Relaxed structures: P21/m MoTe2(001) on Pmc21 AlGaN2(100) [wurtzite (11-20)]

5 cells of MoTe2(001) on 4 of AlGaN2(100), with [1-10] along [01-1]; the film is strained by +3.1% and −3.1% in the plane and +0.5% along its normal. The learned potential PET-MAD placed the film on the substrate, for up to three pairs of terminations. DFT then relaxed up to 6 Å on each side of the interface, with the rest of the substrate held and the rest of the film rigid, and the same atoms of each slab alone.

The interface (48 Al, 48 Ga, 20 Mo, 96 N and 40 Te atoms), relaxed in r2SCAN+rVV10:
252
Lattice="5.0877 5.4351 0 -10.1755 10.8702 0 0 0 44.8" pbc="T T F"
N 0.689 3.591 6.861
N -1.854 7.279 6.861
N 3.234 7.279 6.861
N -4.398 9.027 6.861
N 0.689 9.027 6.861
N -6.941 12.714 6.861
N -1.854 12.714 6.861
N -4.398 14.462 6.861
Al -0.094 1.993 7.073
Al -2.639 3.441 7.076
Al 2.449 3.441 7.076
Al -5.181 7.428 7.073
Al -0.094 7.428 7.073
Al -7.726 8.876 7.076
Al -2.639 8.876 7.076
Al -5.182 12.863 7.073
N 0.597 0.937 8.429
N -1.947 4.497 8.431
Ga 0.01 4.534 8.379
N 3.14 4.497 8.431
Ga -2.534 6.335 8.377
Ga 2.554 6.335 8.377
N -4.49 6.372 8.429
N 0.597 6.372 8.429
N -7.035 9.932 8.431
N -1.947 9.932 8.431
Ga -5.078 9.969 8.379
Ga 0.01 9.969 8.379
Ga -7.622 11.77 8.377
N -4.49 11.807 8.429
Ga -2.534 11.77 8.377
Ga -5.078 15.404 8.379
Al 0.003 1.819 10.02
Al -2.542 3.615 10.021
N 0.65 3.593 9.995
Al 2.546 3.615 10.021
Al -5.085 7.254 10.02
N -1.893 7.277 9.995
Al 0.003 7.254 10.02
N 3.195 7.277 9.995
Al -7.63 9.05 10.021
N -4.438 9.028 9.995
Al -2.542 9.05 10.021
N 0.65 9.028 9.995
N -6.981 12.712 9.995
Al -5.085 12.689 10.02
N -1.893 12.712 9.995
N -4.438 14.463 9.995
N 0.588 0.94 11.573
N -1.956 4.494 11.573
Ga 0.003 4.521 11.569
N 3.132 4.494 11.573
Ga -2.541 6.348 11.569
Ga 2.547 6.348 11.569
N -4.5 6.375 11.573
N 0.588 6.375 11.573
N -7.043 9.929 11.573
N -1.956 9.929 11.573
Ga -5.084 9.956 11.569
Ga 0.003 9.956 11.569
Ga -7.629 11.783 11.569
N -4.5 11.81 11.573
Ga -2.541 11.783 11.569
Ga -5.084 15.392 11.569
Al 0 1.816 13.138
Al -2.544 3.619 13.138
N 0.655 3.581 13.138
Al 2.544 3.619 13.138
Al -5.088 7.251 13.138
N -1.889 7.289 13.138
Al 0 7.251 13.138
N 3.199 7.289 13.138
N -4.433 9.017 13.138
N 0.655 9.017 13.138
Al -7.632 9.054 13.138
Al -2.544 9.054 13.138
N -6.976 12.724 13.138
Al -5.088 12.687 13.138
N -1.889 12.724 13.138
N -4.433 14.452 13.138
N 0.58 0.944 14.709
N -1.963 4.491 14.709
Ga -0.002 4.52 14.709
N 3.124 4.491 14.709
N -4.507 6.379 14.709
Ga -2.546 6.35 14.709
N 0.58 6.379 14.709
Ga 2.542 6.35 14.709
N -7.051 9.926 14.709
N -1.963 9.926 14.709
Ga -5.09 9.955 14.709
Ga -0.002 9.955 14.709
Ga -7.634 11.785 14.709
N -4.507 11.814 14.709
Ga -2.546 11.785 14.709
Ga -5.09 15.39 14.709
Al 0 1.816 16.279
Al -2.544 3.619 16.279
N 0.655 3.581 16.279
Al 2.544 3.619 16.279
Al -5.088 7.251 16.279
N -1.889 7.289 16.279
Al 0 7.251 16.279
N 3.199 7.289 16.279
N -4.433 9.017 16.279
N 0.655 9.017 16.279
Al -7.632 9.054 16.279
Al -2.544 9.054 16.279
N -6.976 12.724 16.279
Al -5.088 12.687 16.279
N -1.889 12.724 16.279
N -4.433 14.452 16.279
N 0.58 0.944 17.85
N -1.963 4.491 17.85
Ga -0.002 4.52 17.85
N 3.124 4.491 17.85
N -4.507 6.379 17.85
Ga -2.546 6.35 17.85
N 0.58 6.379 17.85
Ga 2.542 6.35 17.85
N -7.051 9.926 17.85
N -1.963 9.926 17.85
Ga -5.09 9.955 17.85
Ga -0.002 9.955 17.85
Ga -7.634 11.785 17.85
N -4.507 11.814 17.85
Ga -2.546 11.785 17.85
Ga -5.09 15.39 17.85
Al -0.002 1.818 19.422
Al -2.546 3.62 19.424
N 0.651 3.586 19.424
Al 2.542 3.621 19.423
Al -5.087 7.248 19.423
N -1.893 7.282 19.425
Al -0.002 7.252 19.421
N 3.195 7.285 19.425
N -4.435 9.017 19.418
N 0.651 9.021 19.424
Al -7.632 9.052 19.418
Al -2.543 9.05 19.422
N -6.98 12.722 19.421
Al -5.088 12.687 19.422
N -1.892 12.72 19.422
N -4.436 14.455 19.422
N 0.578 0.95 20.991
N -1.965 4.484 20.994
Ga -0.007 4.529 20.985
N 3.121 4.488 20.991
Ga -2.552 6.342 20.991
Ga 2.536 6.348 20.988
N -4.509 6.381 20.989
N 0.579 6.385 20.986
N -7.051 9.921 20.981
N -1.963 9.918 20.987
Ga -5.091 9.96 20.973
Ga -0.005 9.959 20.992
Ga -7.638 11.778 20.977
N -4.507 11.819 20.987
Ga -2.546 11.773 20.98
Ga -5.097 15.398 20.979
Al 0.004 1.832 22.598
Al -2.549 3.615 22.601
N 0.664 3.581 22.58
Al 2.549 3.612 22.597
Al -5.074 7.256 22.595
N -1.884 7.289 22.578
Al -0.005 7.26 22.589
N 3.205 7.295 22.585
Al -7.627 9.03 22.577
N -4.417 9.011 22.561
Al -2.528 9.043 22.596
N 0.659 9.011 22.582
N -6.964 12.729 22.568
Al -5.079 12.698 22.593
N -1.876 12.717 22.572
N -4.424 14.451 22.57
Ga -5.185 10.102 23.923
Ga -7.726 11.627 23.932
Ga -0.127 4.652 23.964
Ga -2.619 6.231 24.01
Ga 2.432 6.214 23.971
Ga -0.072 10.086 24.007
Ga -2.645 11.627 23.955
Ga -5.178 15.55 23.95
N 0.635 0.94 24.097
N -1.948 4.502 24.109
N 3.176 4.516 24.091
N -4.453 6.376 24.095
N 0.595 6.351 24.078
N -7.009 9.923 24.068
N -1.91 9.939 24.093
N -4.469 11.8 24.095
Te -5.357 7.668 26.889
Te 0.803 9.75 26.858
Te 1.985 6.504 26.989
Te 2.885 3.177 27.056
Te -6.3 10.896 27.095
Te -1.698 7.093 27.378
Te -0.586 3.797 27.518
Te -2.758 10.414 27.498
Te -3.727 13.63 27.604
Te 0.399 0.529 27.658
Mo 0.684 7.963 28.823
Mo -0.339 11.226 28.803
Mo 1.73 4.685 28.94
Mo -2.676 4.932 28.956
Mo -3.718 8.219 28.998
Mo -6.429 9.013 28.977
Mo 3.443 7.087 29.139
Mo -7.446 12.273 29.075
Mo -4.72 11.461 29.191
Mo -5.74 14.676 29.209
Te -0.358 5.808 30.372
Te -1.343 9.048 30.351
Te 0.684 2.556 30.529
Te -2.298 12.276 30.487
Te -8.445 10.105 30.565
Te -3.841 6.353 30.921
Te -2.883 3.144 30.977
Te 3.234 5.287 31.114
Te -4.818 9.572 31.076
Te -5.861 12.87 31.181
Te -0.29 4.03 34.035
Te -1.307 7.291 34.035
Te -2.325 10.552 34.035
Te -9.448 11.639 34.035
Te -3.342 13.813 34.035
Te 3.249 3.474 34.641
Te -3.874 4.561 34.641
Te 2.232 6.735 34.641
Te -4.891 7.822 34.641
Te -5.909 11.083 34.641
Mo 0.888 2.605 35.991
Mo -0.13 5.866 35.991
Mo -1.147 9.127 35.991
Mo -8.27 10.214 35.991
Mo -2.165 12.388 35.991
Mo -1.821 3.431 36.177
Mo 4.285 5.605 36.177
Mo -2.838 6.692 36.177
Mo -3.856 9.953 36.177
Mo -4.873 13.214 36.177
Te 1.921 4.733 37.554
Te -5.202 5.82 37.554
Te 0.903 7.994 37.554
Te -6.22 9.081 37.554
Te -7.237 12.342 37.554
Te -0.637 2.01 38.13
Te -1.654 5.271 38.13
Te -2.672 8.532 38.13
Te -3.689 11.793 38.13
Te -4.707 15.054 38.13

The strained slab of P21/m MoTe2(001) alone (20 Mo and 40 Te atoms), relaxed in r2SCAN+rVV10:
60
Lattice="5.0877 5.4351 0 -10.1755 10.8702 0 0 0 25.6" pbc="T T F"
Te 2.822 3.24 7.244
Te 1.804 6.501 7.244
Te -5.318 7.588 7.244
Te 0.787 9.762 7.244
Te -6.336 10.849 7.244
Te 0.309 0.56 7.819
Te -0.708 3.821 7.819
Te -1.726 7.082 7.819
Te -2.743 10.343 7.819
Te -3.761 13.604 7.819
Mo 1.661 4.673 9.195
Mo 0.643 7.934 9.195
Mo -6.48 9.021 9.195
Mo -0.374 11.195 9.195
Mo -7.497 12.282 9.195
Mo -2.731 4.912 9.377
Mo 3.375 7.086 9.377
Mo -3.748 8.173 9.377
Mo -4.766 11.434 9.377
Mo -5.783 14.695 9.377
Te 0.659 2.506 10.735
Te -0.358 5.767 10.735
Te -1.376 9.028 10.735
Te -8.499 10.115 10.735
Te -2.394 12.289 10.735
Te 3.216 5.252 11.328
Te -3.906 6.339 11.328
Te 2.199 8.513 11.328
Te -4.924 9.6 11.328
Te -5.942 12.861 11.328
Te 0.519 0.723 14.219
Te -0.499 3.984 14.219
Te -1.516 7.245 14.219
Te -2.534 10.506 14.219
Te -3.552 13.767 14.219
Te 3.04 3.428 14.825
Te -4.083 4.515 14.825
Te 2.022 6.689 14.825
Te -5.1 7.776 14.825
Te -6.118 11.037 14.825
Mo 0.679 2.558 16.175
Mo -0.339 5.819 16.175
Mo -1.356 9.08 16.175
Mo -8.479 10.167 16.175
Mo -2.374 12.341 16.175
Mo -2.03 3.385 16.361
Mo 4.075 5.559 16.361
Mo -3.047 6.646 16.361
Mo -4.065 9.907 16.361
Mo -5.082 13.168 16.361
Te 1.711 4.687 17.738
Te 0.694 7.948 17.738
Te -6.429 9.035 17.738
Te -0.324 11.209 17.738
Te -7.447 12.296 17.738
Te -0.846 1.964 18.314
Te -1.863 5.225 18.314
Te -2.881 8.486 18.314
Te -3.898 11.747 18.314
Te -4.916 15.008 18.314

The interface (48 Al, 48 Ga, 20 Mo, 96 N and 40 Te atoms), relaxed in r2SCAN+rVV10:
252
Lattice="5.0877 5.4351 0 -10.1755 10.8702 0 0 0 44.8" pbc="T T F"
N 0.689 3.591 6.865
N -1.854 7.279 6.865
N 3.234 7.279 6.865
N -4.398 9.027 6.865
N 0.689 9.027 6.865
N -6.941 12.714 6.865
N -1.854 12.714 6.865
N -4.398 14.462 6.865
Al -0.094 1.993 7.077
Al -2.639 3.441 7.08
Al 2.449 3.441 7.08
Al -5.181 7.428 7.077
Al -0.094 7.428 7.077
Al -7.726 8.876 7.08
Al -2.639 8.876 7.08
Al -5.182 12.863 7.077
N 0.597 0.937 8.433
N -1.947 4.497 8.435
Ga 0.01 4.534 8.383
N 3.14 4.497 8.435
Ga -2.534 6.335 8.381
Ga 2.554 6.335 8.381
N -4.49 6.372 8.433
N 0.597 6.372 8.433
N -7.035 9.932 8.435
N -1.947 9.932 8.435
Ga -5.078 9.969 8.383
Ga 0.01 9.969 8.383
Ga -7.622 11.77 8.381
N -4.49 11.807 8.433
Ga -2.534 11.77 8.381
Ga -5.078 15.404 8.383
Al 0.003 1.819 10.024
Al -2.542 3.615 10.025
N 0.65 3.593 9.999
Al 2.546 3.615 10.025
Al -5.085 7.254 10.024
N -1.893 7.277 9.999
Al 0.003 7.254 10.024
N 3.195 7.277 9.999
Al -7.63 9.05 10.025
N -4.438 9.028 9.999
Al -2.542 9.05 10.025
N 0.65 9.028 9.999
N -6.981 12.712 9.999
Al -5.085 12.689 10.024
N -1.893 12.712 9.999
N -4.438 14.463 9.999
N 0.588 0.94 11.577
N -1.956 4.494 11.577
Ga 0.003 4.521 11.573
N 3.132 4.494 11.577
Ga -2.541 6.348 11.573
Ga 2.547 6.348 11.573
N -4.5 6.375 11.577
N 0.588 6.375 11.577
N -7.043 9.929 11.577
N -1.956 9.929 11.577
Ga -5.084 9.956 11.573
Ga 0.003 9.956 11.573
Ga -7.629 11.783 11.573
N -4.5 11.81 11.577
Ga -2.541 11.783 11.573
Ga -5.084 15.392 11.573
Al 0 1.816 13.142
Al -2.544 3.619 13.142
N 0.655 3.581 13.142
Al 2.544 3.619 13.142
Al -5.088 7.251 13.142
N -1.889 7.289 13.142
Al 0 7.251 13.142
N 3.199 7.289 13.142
N -4.433 9.017 13.142
N 0.655 9.017 13.142
Al -7.632 9.054 13.142
Al -2.544 9.054 13.142
N -6.976 12.724 13.142
Al -5.088 12.687 13.142
N -1.889 12.724 13.142
N -4.433 14.452 13.142
N 0.58 0.944 14.713
N -1.963 4.491 14.713
Ga -0.002 4.52 14.713
N 3.124 4.491 14.713
N -4.507 6.379 14.713
Ga -2.546 6.35 14.713
N 0.58 6.379 14.713
Ga 2.542 6.35 14.713
N -7.051 9.926 14.713
N -1.963 9.926 14.713
Ga -5.09 9.955 14.713
Ga -0.002 9.955 14.713
Ga -7.634 11.785 14.713
N -4.507 11.814 14.713
Ga -2.546 11.785 14.713
Ga -5.09 15.39 14.713
Al 0 1.816 16.283
Al -2.544 3.619 16.283
N 0.655 3.581 16.283
Al 2.544 3.619 16.283
Al -5.088 7.251 16.283
N -1.889 7.289 16.283
Al 0 7.251 16.283
N 3.199 7.289 16.283
N -4.433 9.017 16.283
N 0.655 9.017 16.283
Al -7.632 9.054 16.283
Al -2.544 9.054 16.283
N -6.976 12.724 16.283
Al -5.088 12.687 16.283
N -1.889 12.724 16.283
N -4.433 14.452 16.283
N 0.58 0.944 17.854
N -1.963 4.491 17.854
Ga -0.002 4.52 17.854
N 3.124 4.491 17.854
N -4.507 6.379 17.854
Ga -2.546 6.35 17.854
N 0.58 6.379 17.854
Ga 2.542 6.35 17.854
N -7.051 9.926 17.854
N -1.963 9.926 17.854
Ga -5.09 9.955 17.854
Ga -0.002 9.955 17.854
Ga -7.634 11.785 17.854
N -4.507 11.814 17.854
Ga -2.546 11.785 17.854
Ga -5.09 15.39 17.854
Al 0.003 1.816 19.429
Al -2.542 3.619 19.427
N 0.652 3.585 19.43
Al 2.544 3.617 19.426
Al -5.09 7.252 19.422
N -1.89 7.285 19.424
Al 0.001 7.252 19.425
N 3.2 7.286 19.425
N -4.435 9.02 19.423
N 0.655 9.02 19.427
Al -7.633 9.054 19.425
Al -2.544 9.053 19.424
N -6.981 12.719 19.43
Al -5.089 12.687 19.427
N -1.893 12.721 19.427
N -4.437 14.456 19.427
N 0.583 0.949 20.999
N -1.96 4.487 20.994
Ga 0 4.527 20.993
N 3.125 4.485 20.992
Ga -2.549 6.344 20.982
Ga 2.545 6.345 20.983
N -4.507 6.384 20.984
N 0.586 6.386 20.991
N -7.05 9.918 20.991
N -1.961 9.921 20.987
Ga -5.092 9.966 20.979
Ga -0.004 9.962 20.986
Ga -7.633 11.777 20.997
N -4.507 11.821 20.995
Ga -2.549 11.776 20.989
Ga -5.091 15.395 20.991
Al 0.018 1.825 22.61
Al -2.541 3.616 22.599
N 0.671 3.581 22.592
Al 2.561 3.608 22.6
Al -5.084 7.271 22.578
N -1.873 7.294 22.567
Al 0.007 7.261 22.595
N 3.217 7.302 22.575
Al -7.622 9.034 22.593
N -4.415 9.018 22.561
Al -2.529 9.046 22.592
N 0.665 9.015 22.581
N -6.961 12.724 22.589
Al -5.077 12.692 22.607
N -1.882 12.715 22.583
N -4.416 14.443 22.577
Ga 2.45 6.207 23.937
Ga -0.122 4.661 23.97
Ga -2.637 6.228 23.961
Ga -5.179 10.081 23.955
Ga -0.089 10.11 23.971
Ga -7.705 11.64 23.998
Ga -2.644 11.628 23.985
Ga -5.141 15.538 23.972
N 0.643 0.939 24.112
N -1.947 4.51 24.108
N 3.205 4.523 24.075
N 0.62 6.349 24.084
N -4.462 6.395 24.072
N -7.007 9.921 24.087
N -1.913 9.932 24.093
N -4.471 11.791 24.111
Te -5.473 8.379 26.821
Te -6.588 11.737 26.949
Te -4.46 5.008 26.955
Te 1.677 7.289 27.041
Te 2.526 4.046 27.08
Te -1.959 7.728 27.445
Te -2.989 11.065 27.436
Te -4.094 14.389 27.474
Te -0.005 1.312 27.635
Te -0.95 4.5 27.608
Mo -4.359 6.928 28.805
Mo -5.376 10.203 28.795
Mo -7.091 7.822 28.948
Mo -3.333 3.672 28.989
Mo 2.748 5.872 29.04
Mo -0.989 9.909 29.02
Mo -6.404 13.491 28.961
Mo 0.033 6.678 29.128
Mo -8.111 11.091 29.089
Mo 1.051 3.449 29.237
Te -3.367 9.103 30.359
Te -4.312 12.357 30.366
Te -2.367 5.879 30.458
Te -5.345 15.624 30.507
Te -1.333 2.588 30.58
Te -5.951 6.368 30.919
Te -6.906 9.594 30.952
Te 0.105 8.539 31.059
Te -7.927 12.842 31.12
Te 1.154 5.288 31.16
Te -2.395 4.035 34.009
Te 3.711 6.209 34.009
Te -3.412 7.296 34.009
Te -4.43 10.557 34.009
Te -5.447 13.818 34.009
Te 1.179 3.497 34.617
Te 0.161 6.758 34.617
Te -6.962 7.845 34.617
Te -0.856 10.019 34.617
Te -7.979 11.106 34.617
Mo 3.548 4.368 35.962
Mo -3.575 5.455 35.962
Mo 2.531 7.629 35.962
Mo -4.592 8.716 35.962
Mo -5.61 11.977 35.962
Mo 0.154 1.363 36.155
Mo -0.864 4.624 36.155
Mo -1.881 7.885 36.155
Mo -2.899 11.146 36.155
Mo -3.916 14.408 36.155
Te 1.497 5.49 37.525
Te -5.626 6.577 37.525
Te 0.479 8.751 37.525
Te -6.644 9.838 37.525
Te -7.661 13.099 37.525
Te -1.036 2.784 38.109
Te -2.054 6.045 38.109
Te -3.071 9.306 38.109
Te -4.089 12.567 38.109
Te -5.106 15.828 38.109

The strained slab of P21/m MoTe2(001) alone (20 Mo and 40 Te atoms), relaxed in r2SCAN+rVV10:
60
Lattice="5.0877 5.4351 0 -10.1755 10.8702 0 0 0 25.6" pbc="T T F"
Te 2.623 4.014 7.211
Te -4.5 5.101 7.211
Te 1.605 7.275 7.211
Te -5.518 8.362 7.211
Te -6.535 11.623 7.211
Te 0.035 1.259 7.782
Te -0.983 4.52 7.782
Te -2 7.781 7.782
Te -3.018 11.042 7.782
Te -4.035 14.303 7.782
Mo -3.342 3.666 9.168
Mo 2.763 5.84 9.168
Mo -4.36 6.927 9.168
Mo -5.378 10.188 9.168
Mo -6.395 13.449 9.168
Mo 1.053 3.42 9.335
Mo 0.036 6.681 9.335
Mo -7.087 7.768 9.335
Mo -0.982 9.942 9.335
Mo -8.105 11.029 9.335
Te -1.305 2.567 10.704
Te -2.323 5.828 10.704
Te -3.34 9.089 10.704
Te -4.358 12.35 10.704
Te -5.375 15.611 10.704
Te 1.187 5.244 11.294
Te 0.169 8.505 11.294
Te -6.954 9.592 11.294
Te -0.848 11.766 11.294
Te -7.971 12.853 11.294
Te -2.459 3.978 14.216
Te 3.646 6.152 14.216
Te -3.477 7.239 14.216
Te -4.494 10.5 14.216
Te -5.512 13.761 14.216
Te 1.114 3.441 14.824
Te 0.097 6.702 14.824
Te -7.026 7.789 14.824
Te -0.921 9.963 14.824
Te -8.044 11.05 14.824
Mo 3.484 4.311 16.169
Mo -3.639 5.398 16.169
Mo 2.466 7.572 16.169
Mo -4.657 8.659 16.169
Mo -5.674 11.92 16.169
Mo 0.089 1.307 16.362
Mo -0.928 4.568 16.362
Mo -1.946 7.829 16.362
Mo -2.963 11.09 16.362
Mo -3.981 14.351 16.362
Te 1.432 5.433 17.732
Te -5.691 6.52 17.732
Te 0.415 8.694 17.732
Te -6.708 9.781 17.732
Te -7.726 13.043 17.732
Te -1.101 2.727 18.316
Te -2.118 5.988 18.316
Te -3.136 9.249 18.316
Te -4.153 12.511 18.316
Te -5.171 15.772 18.316

The interface (48 Al, 48 Ga, 20 Mo, 96 N and 40 Te atoms), relaxed in r2SCAN+rVV10:
252
Lattice="5.0877 5.4351 0 -10.1755 10.8702 0 0 0 44.8" pbc="T T F"
N 0.616 0.947 6.937
N -1.93 4.485 6.938
N 3.158 4.485 6.938
N -4.472 6.382 6.937
N 0.616 6.382 6.937
N -7.017 9.92 6.938
N -1.93 9.92 6.938
N -4.472 11.817 6.937
Ga -0.12 4.695 7.117
Ga -2.664 6.171 7.117
Ga 2.424 6.171 7.117
Ga -5.208 10.13 7.117
Ga -0.12 10.13 7.117
Ga -7.752 11.606 7.117
Ga -2.664 11.606 7.117
Ga -5.208 15.565 7.117
Al 0.004 1.836 8.445
Al -2.543 3.597 8.444
Al 2.545 3.597 8.444
Al -5.084 7.271 8.445
Al 0.004 7.271 8.445
Al -7.631 9.032 8.444
Al -2.543 9.032 8.444
Al -5.084 12.706 8.445
N 0.656 3.588 8.471
N -1.884 7.28 8.47
N 3.204 7.28 8.47
N -4.431 9.024 8.471
N 0.656 9.024 8.471
N -6.972 12.715 8.47
N -1.884 12.715 8.47
N -4.431 14.459 8.471
N 0.579 0.953 10.047
N -1.966 4.481 10.046
N 3.122 4.481 10.046
N -4.509 6.388 10.047
N 0.579 6.388 10.047
N -7.054 9.916 10.046
N -1.966 9.916 10.046
N -4.509 11.823 10.047
Ga -0.004 4.528 10.071
Ga -2.547 6.341 10.07
Ga 2.541 6.341 10.07
Ga -5.092 9.963 10.071
Ga -0.004 9.963 10.071
Ga -7.635 11.777 10.07
Ga -2.547 11.777 10.07
Ga -5.092 15.398 10.071
Al -0.002 1.818 11.622
Al -2.546 3.617 11.621
N 0.649 3.585 11.621
Al 2.541 3.617 11.621
Al -5.09 7.253 11.622
N -1.894 7.285 11.62
Al -0.002 7.253 11.622
N 3.194 7.285 11.62
N -4.438 9.02 11.621
N 0.649 9.02 11.621
Al -7.634 9.052 11.621
Al -2.546 9.052 11.621
N -6.981 12.72 11.62
Al -5.09 12.688 11.622
N -1.894 12.72 11.62
N -4.438 14.455 11.621
N 0.58 0.944 13.189
N -1.963 4.491 13.189
Ga -0.002 4.52 13.189
N 3.124 4.491 13.189
N -4.507 6.379 13.189
Ga -2.546 6.35 13.189
N 0.58 6.379 13.189
Ga 2.542 6.35 13.189
N -7.051 9.926 13.189
N -1.963 9.926 13.189
Ga -5.09 9.955 13.189
Ga -0.002 9.955 13.189
Ga -7.634 11.785 13.189
N -4.507 11.814 13.189
Ga -2.546 11.785 13.189
Ga -5.09 15.39 13.189
Al 0 1.816 14.76
Al -2.544 3.619 14.76
N 0.655 3.581 14.76
Al 2.544 3.619 14.76
Al -5.088 7.251 14.76
N -1.889 7.289 14.76
Al 0 7.251 14.76
N 3.199 7.289 14.76
N -4.433 9.017 14.76
N 0.655 9.017 14.76
Al -7.632 9.054 14.76
Al -2.544 9.054 14.76
N -6.976 12.724 14.76
Al -5.088 12.687 14.76
N -1.889 12.724 14.76
N -4.433 14.452 14.76
N 0.58 0.944 16.331
N -1.963 4.491 16.331
Ga -0.002 4.52 16.331
N 3.124 4.491 16.331
N -4.507 6.379 16.331
Ga -2.546 6.35 16.331
N 0.58 6.379 16.331
Ga 2.542 6.35 16.331
N -7.051 9.926 16.331
N -1.963 9.926 16.331
Ga -5.09 9.955 16.331
Ga -0.002 9.955 16.331
Ga -7.634 11.785 16.331
N -4.507 11.814 16.331
Ga -2.546 11.785 16.331
Ga -5.09 15.39 16.331
Al 0 1.816 17.902
Al -2.544 3.619 17.902
N 0.655 3.581 17.902
Al 2.544 3.619 17.902
Al -5.088 7.251 17.902
N -1.889 7.289 17.902
Al 0 7.251 17.902
N 3.199 7.289 17.902
N -4.433 9.017 17.902
N 0.655 9.017 17.902
Al -7.632 9.054 17.902
Al -2.544 9.054 17.902
N -6.976 12.724 17.902
Al -5.088 12.687 17.902
N -1.889 12.724 17.902
N -4.433 14.452 17.902
N 0.588 0.939 19.469
N -1.96 4.495 19.471
Ga -0.002 4.52 19.47
N 3.132 4.497 19.465
N -4.503 6.376 19.469
Ga -2.545 6.351 19.472
N 0.587 6.374 19.463
Ga 2.545 6.35 19.472
N -7.043 9.931 19.468
N -1.96 9.931 19.471
Ga -5.085 9.955 19.477
Ga -0.001 9.956 19.474
Ga -7.629 11.787 19.475
N -4.502 11.812 19.474
Ga -2.544 11.788 19.476
Ga -5.085 15.39 19.474
Al 0.002 1.819 21.028
Al -2.544 3.612 21.031
N 0.653 3.589 21.037
Al 2.546 3.618 21.021
Al -5.088 7.255 21.028
N -1.892 7.278 21.041
Al 0.002 7.257 21.017
N 3.199 7.28 21.04
N 0.65 9.027 21.044
Al -7.626 9.057 21.03
Al -2.541 9.052 21.033
N -6.976 12.718 21.045
Al -5.083 12.693 21.035
N -1.894 12.717 21.048
N -4.431 14.464 21.046
N -4.436 9.028 21.053
N 0.594 0.945 22.618
N -1.956 4.48 22.627
Ga 0.002 4.538 22.637
N 3.144 4.503 22.598
Ga -2.538 6.323 22.647
N -4.492 6.366 22.611
N 0.605 6.37 22.589
N -7.036 9.948 22.618
N -1.946 9.939 22.621
N -4.496 11.816 22.635
Ga 2.564 6.343 22.653
Ga -5.075 9.973 22.67
Ga 0.01 9.958 22.665
Ga -7.63 11.788 22.657
Ga -2.536 11.782 22.664
Ga -5.081 15.407 22.654
Al -0.065 1.981 24.02
Al -2.634 3.44 24.028
Al 2.466 3.492 23.992
Al -5.146 7.426 23.985
Al -0.083 7.376 23.976
Al -7.729 8.924 24
Al -2.608 8.887 24.002
Al -5.206 12.847 24.018
N 0.688 3.625 24.157
N -1.859 7.26 24.153
N 3.247 7.268 24.179
N -4.378 9.036 24.188
N 0.677 8.998 24.181
N -6.981 12.728 24.19
N -1.834 12.758 24.156
N -4.423 14.455 24.175
Te -0.155 5.584 26.791
Te 0.847 2.151 26.894
Te -1.235 8.876 26.965
Te -8.155 9.812 27.018
Te -2.228 11.979 27.074
Te -2.671 2.924 27.407
Te 3.463 4.949 27.396
Te -3.725 6.156 27.472
Te -5.634 12.555 27.566
Te -4.68 9.357 27.65
Mo -0.294 3.74 28.74
Mo -1.299 6.978 28.821
Mo 1.434 6.148 28.909
Mo -9.453 11.247 28.874
Mo 2.453 2.774 28.991
Mo 0.404 9.437 29.048
Mo -2.322 10.182 29.049
Mo -3.321 13.436 28.999
Mo -5.706 7.19 29.177
Mo -6.706 10.421 29.189
Te -1.329 1.553 30.312
Te -2.272 4.797 30.363
Te -5.427 14.567 30.419
Te -3.283 8.007 30.505
Te -4.344 11.319 30.575
Te 1.267 4.3 30.868
Te 0.302 7.525 30.933
Te -7.956 11.91 31.033
Te -0.684 10.782 31.114
Te -6.867 8.617 31.151
Te -2.248 3.045 34.049
Te 3.857 5.219 34.049
Te -3.266 6.306 34.049
Te -4.283 9.567 34.049
Te -5.301 12.828 34.049
Te 1.291 2.489 34.655
Te 0.273 5.75 34.655
Te -0.744 9.011 34.655
Te -7.867 10.098 34.655
Te -1.762 12.272 34.655
Mo -1.071 1.619 36.005
Mo -2.088 4.88 36.005
Mo -3.106 8.142 36.005
Mo -4.123 11.403 36.005
Mo -5.141 14.664 36.005
Mo 2.326 4.62 36.191
Mo -4.797 5.707 36.191
Mo 1.309 7.881 36.191
Mo -5.814 8.968 36.191
Mo -6.832 12.229 36.191
Te -0.038 3.748 37.568
Te -1.056 7.009 37.568
Te -2.073 10.27 37.568
Te -9.196 11.357 37.568
Te -3.091 13.531 37.568
Te -3.613 4.286 38.144
Te 2.493 6.46 38.144
Te -4.63 7.547 38.144
Te -5.648 10.808 38.144
Te -6.665 14.069 38.144
